Relaxed structures: Pm-3m SrTiO3(100) on Fm-3m KF(100)

1 cell of SrTiO3(100) on 1 of KF(100), with [001] along [011]; the film is strained by −4.4% and −4.4% in the plane and +3.2% along its normal. The learned potential PET-MAD placed the film on the substrate, for up to three pairs of terminations. DFT then relaxed up to 6 Å on each side of the interface, with the rest of the substrate held and the rest of the film rigid, and the same atoms of each slab alone.

The interface (7 F, 7 K, 15 O, 5 Sr and 5 Ti atoms), relaxed in r2SCAN+rVV10:
39
Lattice="3.7311 0 0 0 3.7311 0 0 0 50.4" pbc="T T F"
K 0 0 7.207
F 1.865 1.864 7.229
F 0.004 0.005 9.841
K 1.875 1.873 9.853
K 0 0 12.497
F 1.866 1.866 12.497
F 0 0 15.135
K 1.866 1.866 15.135
K 0 0 17.773
F 1.866 1.866 17.773
F 0.013 0.005 20.409
K 1.88 1.869 20.413
K 0.052 0.014 23.083
F 1.918 1.88 23.061
O 1.921 0.015 25.144
O 0.055 1.88 25.143
Ti 1.918 1.882 25.181
Sr 0.054 0.017 27.093
O 1.92 1.882 27.128
O 1.923 0.017 29.137
O 0.056 1.882 29.137
Ti 1.92 1.883 29.143
Sr 0.055 0.017 31.137
O 1.921 1.883 31.137
O 1.921 0.017 33.151
O 0.055 1.883 33.151
Ti 1.921 1.883 33.151
Sr 0.055 0.017 35.164
O 1.921 1.883 35.164
O 1.921 0.017 37.177
O 0.055 1.883 37.177
Ti 1.921 1.883 37.177
Sr 0.057 0.017 39.147
O 1.921 1.882 39.172
O 1.919 0.015 41.189
O 0.055 1.879 41.188
Ti 1.922 1.882 41.225
Sr 0.057 0.018 43.049
O 1.92 1.881 43.196

The strained slab of Pm-3m SrTiO3(100) alone (15 O, 5 Sr and 5 Ti atoms), relaxed in r2SCAN+rVV10:
25
Lattice="3.7311 0 0 0 3.7311 0 0 0 32" pbc="T T F"
O 1.929 0.019 6.961
O 0.062 1.883 6.996
Ti 1.924 1.886 7.091
Sr 0.059 0.02 8.895
O 1.926 1.885 8.983
O 1.926 0.019 10.99
O 0.06 1.885 10.994
Ti 1.925 1.885 11.005
Sr 0.06 0.02 12.993
O 1.925 1.885 12.993
O 1.925 0.02 15.006
O 0.06 1.885 15.006
Ti 1.925 1.885 15.006
Sr 0.06 0.02 17.019
O 1.925 1.885 17.019
O 1.925 0.02 19.032
O 0.06 1.885 19.032
Ti 1.925 1.885 19.032
Sr 0.061 0.019 21.003
O 1.925 1.884 21.027
O 1.923 0.018 23.044
O 0.059 1.882 23.043
Ti 1.926 1.885 23.08
Sr 0.061 0.02 24.904
O 1.924 1.884 25.051

The interface (7 F, 7 K, 15 O, 5 Sr and 5 Ti atoms), relaxed in r2SCAN+rVV10:
39
Lattice="3.7311 0 0 0 3.7311 0 0 0 50.4" pbc="T T F"
K 0 0 6.938
F 1.865 1.864 6.96
F 0.004 0.005 9.572
K 1.875 1.873 9.584
K 0 0 12.228
F 1.866 1.866 12.228
F 0 0 14.866
K 1.866 1.866 14.866
K 0 0 17.504
F 1.866 1.866 17.504
F 0.019 3.71 20.132
K 1.885 1.844 20.165
K 0.05 3.667 22.777
F 1.915 1.802 22.887
O 0.06 3.655 25.354
Sr 1.925 1.791 25.488
Ti 0.061 3.655 27.343
O 0.061 1.789 27.371
O 1.926 3.655 27.371
Sr 1.927 1.788 29.403
O 0.061 3.654 29.384
O 0.062 1.788 31.386
Ti 0.062 3.653 31.386
O 1.927 3.653 31.386
Sr 1.927 1.788 33.399
O 0.062 3.653 33.399
O 0.062 1.788 35.413
Ti 0.062 3.653 35.413
O 1.927 3.653 35.413
Sr 1.927 1.788 37.426
O 0.062 3.653 37.426
O 0.071 1.788 39.43
Ti 0.058 3.652 39.407
O 1.93 3.657 39.432
O 0.064 3.653 41.431
Sr 1.927 1.787 41.512
Ti 0.059 3.653 43.321
O 0.073 1.787 43.455
O 1.934 3.652 43.458

The strained slab of Pm-3m SrTiO3(100) alone (15 O, 5 Sr and 5 Ti atoms), relaxed in r2SCAN+rVV10:
25
Lattice="3.7311 0 0 0 3.7311 0 0 0 32" pbc="T T F"
O 0.072 3.644 6.947
Sr 1.938 1.78 7.098
Ti 0.072 3.645 8.921
O 0.072 1.779 8.957
O 1.938 3.644 8.958
Sr 1.938 1.779 10.996
O 0.072 3.645 10.97
O 0.072 1.779 12.972
Ti 0.072 3.645 12.972
O 1.938 3.645 12.972
Sr 1.938 1.779 14.985
O 0.072 3.645 14.985
O 0.072 1.779 16.998
Ti 0.072 3.645 16.998
O 1.938 3.645 16.998
Sr 1.938 1.779 19.011
O 0.072 3.645 19.011
O 0.082 1.78 21.016
Ti 0.068 3.644 20.993
O 1.941 3.648 21.018
O 0.074 3.644 23.017
Sr 1.937 1.779 23.098
Ti 0.07 3.645 24.907
O 0.084 1.778 25.041
O 1.945 3.644 25.044
